Relaxed surfaces of Hf6Sn2O (Fm-3m)

Miller indices refer to the conventional cell with roughly a = 8.9 Å. A slab's termination, or an adsorbate's site, needn't be the most stable one. Unless it was free, the lattice is the bulk crystal's, which may come from another functional.

A (111) slab (24 Hf, 4 O and 8 Sn atoms, net moment 2.2 μB), relaxed in r2SCAN:
36
Lattice="6.2697 0 0 0 10.8594 0 0 0 25.2383" pbc="T T F"
O 0 10.827 7.981
Sn 0 3.644 8.619
Sn 3.135 8.989 8.66
Hf 1.597 0.97 8.829
Hf 4.672 0.97 8.829
Hf 0 8.957 8.805
Hf 1.58 6.3 8.918
Hf 4.69 6.3 8.918
Hf 3.135 3.638 8.966
Hf 3.135 0.03 11.288
Hf 1.613 2.656 11.348
Hf 4.657 2.656 11.348
Hf 0 5.491 11.333
Hf 1.533 8.146 11.284
Hf 4.736 8.146 11.284
Sn 0 0.001 11.351
Sn 3.135 5.427 11.394
O 0 3.631 12.612
O 3.135 9.038 12.627
Sn 0 7.242 13.844
Sn 3.135 1.809 13.887
Hf 3.135 7.179 13.905
Hf 1.522 10.014 13.89
Hf 4.748 10.014 13.89
Hf 0 1.78 13.951
Hf 1.602 4.523 13.954
Hf 4.668 4.523 13.954
Hf 1.555 6.369 16.32
Hf 4.715 6.369 16.32
Hf 0 9.032 16.273
Hf 1.538 0.84 16.41
Hf 4.732 0.84 16.41
Hf 3.135 3.712 16.433
Sn 0 3.68 16.579
Sn 3.135 9.025 16.619
O 3.135 1.842 17.257

A (111) slab (12 Hf, 2 O and 4 Sn atoms, net moment 1.4 μB), relaxed in r2SCAN with the first 9 atoms held:
18
Lattice="6.2697 0 0 -3.1348 5.4297 0 0 0 23.9585" pbc="T T F"
Sn 0 0 11.339
Hf 3.135 0.049 11.305
Hf 1.609 2.691 11.305
Hf 4.66 2.691 11.305
O 0 3.62 12.619
Hf 0 1.761 13.933
Sn 3.135 1.81 13.899
Hf -1.609 4.549 13.933
Hf 1.609 4.549 13.933
O 0 0 7.929
Sn 0 3.62 8.682
Hf 1.605 0.927 8.824
Hf 4.664 0.927 8.824
Hf 3.135 3.576 8.824
Hf 1.591 0.919 16.321
Hf 4.679 0.919 16.321
Hf 3.135 3.592 16.321
Sn 0 3.62 16.697

A (100) slab (18 Hf, 3 O and 6 Sn atoms), relaxed in r2SCAN with the first 9 atoms held:
27
Lattice="6.2697 0 0 0 6.2697 0 0 0 26.1427" pbc="T T F"
Hf 3.135 3.135 11.933
Sn 3.135 0 11.993
Sn 0 3.135 11.993
Hf 0 0 12.052
Hf 1.525 1.525 14.209
Hf 4.744 1.525 14.209
O 3.135 3.135 14.209
Hf 1.525 4.744 14.209
Hf 4.744 4.744 14.209
Sn 3.135 0 7.544
Sn 0 3.135 7.544
Hf 0 0 7.641
Hf 3.135 3.135 7.714
O 0 0 9.719
Hf 1.62 1.62 9.82
Hf 4.65 1.62 9.82
Hf 1.62 4.65 9.82
Hf 4.65 4.65 9.82
Hf 0 0 16.381
Sn 3.135 0 16.42
Sn 0 3.135 16.42
Hf 3.135 3.135 16.473
Hf 1.572 1.572 18.508
Hf 4.697 1.572 18.508
Hf 1.572 4.697 18.508
Hf 4.697 4.697 18.508
O 0 0 18.899

A (110) slab (24 Hf, 4 O and 8 Sn atoms, net moment 3.4 μB), relaxed in r2SCAN:
36
Lattice="6.2697 0 0 0 8.8666 0 0 0 27.4553" pbc="T T F"
Hf 1.57 0 7.715
Hf 4.699 0 7.715
Sn 0 2.26 8.972
Sn 0 6.606 8.972
Hf 3.135 2.306 9.083
O 3.135 4.433 9.053
Hf 3.135 6.561 9.083
Hf 1.633 0 10.597
Hf 4.637 0 10.597
Hf 1.515 4.433 10.66
Hf 4.754 4.433 10.66
O 0 0 12.139
Sn 3.135 2.24 12.148
Sn 3.135 6.626 12.148
Hf 0 2.295 12.193
Hf 0 6.572 12.193
Hf 1.617 0 13.735
Hf 4.652 0 13.735
Hf 1.517 4.433 13.72
Hf 4.752 4.433 13.72
Hf 3.135 2.139 15.262
Sn 0 2.193 15.308
O 3.135 4.433 15.317
Sn 0 6.674 15.308
Hf 3.135 6.728 15.262
Hf 1.619 0 16.795
Hf 4.65 0 16.795
Hf 1.502 4.433 16.859
Hf 4.768 4.433 16.859
O 0 0 18.403
Hf 0 2.127 18.372
Hf 0 6.739 18.372
Sn 3.135 2.173 18.483
Sn 3.135 6.694 18.483
Hf 1.565 4.433 19.74
Hf 4.705 4.433 19.74

A (331) slab (30 Hf, 5 O and 10 Sn atoms, net moment 2.2 μB), relaxed in r2SCAN with the first 18 atoms held:
45
Lattice="6.2697 0 0 3.1348 13.6644 0 0 0 26.106" pbc="T T F"
Sn 3.135 3.596 11.527
Hf 6.27 3.654 11.514
Hf 4.66 10.438 11.568
Hf 7.879 10.438 11.568
O 6.27 1.438 12.036
Hf 1.525 6.103 12.504
Hf 4.744 6.103 12.504
Sn 6.27 12.945 12.544
Hf 3.135 12.887 12.558
Hf 3.135 8.688 13.548
Hf 1.609 1.808 13.602
Hf 4.66 1.808 13.602
Sn 6.27 8.63 13.562
O 3.135 6.473 14.07
Hf 4.66 11.138 14.538
Hf 7.879 11.138 14.538
Hf 3.135 4.257 14.592
Sn 6.27 4.315 14.579
Hf 1.539 0.371 7.683
Hf 4.73 0.371 7.683
Sn 6.27 2.903 8.412
O 3.135 4.863 8.392
Hf 3.135 2.78 8.55
Hf 1.537 5.459 9.546
Hf 4.732 5.459 9.546
Sn 3.135 12.162 9.451
Hf 6.27 12.17 9.569
O 6.27 10.074 10.011
Sn 3.135 7.925 10.441
Hf 1.622 1.062 10.518
Hf 4.647 1.062 10.518
Hf 6.27 8.032 10.519
Hf 4.763 6.838 15.586
Hf 7.777 6.838 15.586
Hf 6.27 13.55 15.592
Sn 6.27 0.01 15.709
O 6.27 11.505 16.108
Hf 1.589 2.543 16.491
Hf 4.681 2.543 16.491
Hf 6.27 9.412 16.539
Sn 3.135 9.364 16.652
Hf 6.27 5.063 17.48
Sn 3.135 4.888 17.8
Hf 4.686 7.464 18.405
Hf 7.853 7.464 18.405
